Relaxed structures: P4/mmm FePt(100) on P21/c Pt5Se4(001)

3 cells of FePt(100) on 1 of Pt5Se4(001), with [011] along [010]; the film is strained by +2.3% and −1.4% in the plane and −0.5% along its normal. The learned potential PET-MAD placed the film on the substrate, for up to three pairs of terminations. DFT then relaxed up to 6 Å on each side of the interface, with the rest of the substrate held and the rest of the film rigid, and the same atoms of each slab alone.

The interface (15 Fe, 30 Pt and 12 Se atoms), relaxed in r2SCAN+rVV10:
57
Lattice="4.6365 0 0 0 6.6025 0 0 0 43.2" pbc="T T F"
Pt 0.763 4.37 7.614
Se 2.159 6.333 7.616
Se 3.998 2.389 7.712
Pt 0.773 1.091 9.261
Pt 2.365 3.248 9.333
Pt 3.806 5.492 9.296
Se 2.468 0.222 10.847
Se 0.612 4.181 10.847
Pt 3.884 2.177 11.172
Pt 1.563 5.485 12.859
Se 0.176 0.87 13.169
Se 2.943 3.504 13.236
Pt 3.096 6.58 14.731
Pt 1.541 2.211 14.776
Pt 0 4.396 14.754
Se 4.46 1.319 16.338
Se 1.693 5.288 16.271
Pt 3.074 3.307 16.648
Pt 0.751 6.595 18.302
Se 4.073 4.562 18.632
Se 2.148 1.96 18.723
Pt 2.35 5.431 20.074
Pt 3.855 1.05 20.228
Pt 0.737 3.309 20.266
Se 0.791 6.354 21.677
Se 2.416 2.52 22.084
Pt 3.856 4.52 22.13
Fe 2.861 0.211 23.53
Fe 4.553 2.497 23.729
Fe 1.439 4.747 23.659
Pt 2.202 2.477 24.84
Pt 0.585 0.316 24.861
Pt 3.721 4.712 24.873
Fe 2.923 0.282 26.196
Fe 4.506 2.511 26.218
Fe 1.41 4.701 26.212
Pt 2.18 2.492 27.549
Pt 0.624 0.297 27.573
Pt 3.722 4.698 27.569
Fe 2.947 0.295 28.904
Fe 4.493 2.496 28.904
Fe 1.402 4.697 28.904
Pt 0.629 0.295 30.261
Pt 2.175 2.496 30.261
Pt 3.72 4.697 30.261
Fe 2.947 0.295 31.618
Fe 4.493 2.496 31.618
Fe 1.402 4.697 31.618
Pt 0.629 0.295 32.975
Pt 2.175 2.496 32.975
Pt 3.72 4.697 32.975
Fe 2.947 0.295 34.331
Fe 4.493 2.496 34.331
Fe 1.402 4.697 34.331
Pt 0.629 0.295 35.688
Pt 2.175 2.496 35.688
Pt 3.72 4.697 35.688

The strained slab of P4/mmm FePt(100) alone (15 Fe and 15 Pt atoms), relaxed in r2SCAN+rVV10:
30
Lattice="4.6365 0 0 0 6.6025 0 0 0 25.6" pbc="T T F"
Fe 2.947 0.302 6.963
Fe 4.492 2.503 6.963
Fe 1.401 4.704 6.963
Pt 0.628 0.302 8.004
Pt 2.174 2.503 8.004
Pt 3.719 4.704 8.004
Fe 2.947 0.302 9.422
Fe 4.492 2.503 9.422
Fe 1.401 4.704 9.422
Pt 0.628 0.302 10.772
Pt 2.174 2.503 10.772
Pt 3.719 4.704 10.772
Fe 2.946 0.302 12.122
Fe 4.492 2.503 12.122
Fe 1.401 4.703 12.122
Pt 0.628 0.302 13.478
Pt 2.174 2.503 13.478
Pt 3.719 4.703 13.478
Fe 2.946 0.302 14.835
Fe 4.492 2.503 14.835
Fe 1.401 4.703 14.835
Pt 0.628 0.302 16.192
Pt 2.174 2.503 16.192
Pt 3.719 4.703 16.192
Fe 2.946 0.302 17.549
Fe 4.492 2.503 17.549
Fe 1.401 4.703 17.549
Pt 0.628 0.302 18.905
Pt 2.174 2.503 18.905
Pt 3.719 4.703 18.905

The interface (15 Fe, 30 Pt and 12 Se atoms), relaxed in r2SCAN+rVV10:
57
Lattice="4.6365 0 0 0 6.6025 0 0 0 43.2" pbc="T T F"
Pt 0.763 4.37 7.405
Se 2.159 6.333 7.407
Se 3.998 2.389 7.502
Pt 0.773 1.091 9.052
Pt 2.365 3.248 9.124
Pt 3.806 5.492 9.087
Se 2.468 0.222 10.637
Se 0.612 4.181 10.638
Pt 3.884 2.177 10.963
Pt 1.563 5.485 12.649
Se 0.176 0.87 12.96
Se 2.943 3.504 13.026
Pt 0 4.396 14.544
Pt 3.096 6.58 14.521
Pt 1.541 2.211 14.567
Se 4.46 1.319 16.128
Se 1.693 5.288 16.062
Pt 3.074 3.307 16.439
Pt 0.762 6.595 18.108
Se 2.188 1.935 18.464
Se 4.042 4.593 18.453
Pt 2.343 5.489 19.941
Pt 3.889 1.066 20.017
Pt 0.823 3.296 19.985
Se 0.728 6.341 21.599
Se 2.455 2.518 21.754
Pt 3.917 4.422 21.787
Pt 3.919 1.149 23.603
Pt 0.896 3.309 23.621
Pt 2.301 5.606 23.598
Fe 1.605 1.152 24.948
Fe 3.199 3.4 24.917
Fe 4.636 5.512 24.908
Pt 3.925 1.151 26.279
Pt 0.835 3.356 26.295
Pt 2.365 5.557 26.287
Fe 1.605 1.155 27.648
Fe 3.155 3.356 27.65
Fe 0.049 5.552 27.652
Pt 3.922 1.153 28.976
Pt 0.831 3.354 28.976
Pt 2.376 5.555 28.976
Fe 1.603 1.153 30.332
Fe 3.149 3.354 30.332
Fe 0.058 5.555 30.332
Pt 3.922 1.153 31.689
Pt 0.831 3.354 31.689
Pt 2.376 5.555 31.689
Fe 1.603 1.153 33.046
Fe 3.149 3.354 33.046
Fe 0.058 5.555 33.046
Pt 3.922 1.153 34.403
Pt 0.831 3.354 34.403
Pt 2.376 5.555 34.403
Fe 1.603 1.153 35.76
Fe 3.149 3.354 35.76
Fe 0.058 5.555 35.76

The strained slab of P4/mmm FePt(100) alone (15 Fe and 15 Pt atoms), relaxed in r2SCAN+rVV10:
30
Lattice="4.6365 0 0 0 6.6025 0 0 0 25.6" pbc="T T F"
Pt 3.923 1.149 6.78
Pt 0.832 3.35 6.78
Pt 2.378 5.551 6.78
Fe 1.605 1.149 8.031
Fe 3.151 3.35 8.031
Fe 0.06 5.551 8.031
Pt 3.924 1.149 9.443
Pt 0.833 3.35 9.443
Pt 2.379 5.551 9.443
Fe 1.606 1.15 10.816
Fe 3.152 3.351 10.816
Fe 0.061 5.552 10.816
Pt 3.925 1.151 12.122
Pt 0.834 3.352 12.122
Pt 2.38 5.553 12.122
Fe 1.607 1.151 13.478
Fe 3.152 3.352 13.478
Fe 0.061 5.553 13.478
Pt 3.925 1.151 14.835
Pt 0.834 3.352 14.835
Pt 2.38 5.553 14.835
Fe 1.607 1.151 16.192
Fe 3.152 3.352 16.192
Fe 0.061 5.553 16.192
Pt 3.925 1.151 17.549
Pt 0.834 3.352 17.549
Pt 2.38 5.553 17.549
Fe 1.607 1.151 18.905
Fe 3.152 3.352 18.905
Fe 0.061 5.553 18.905
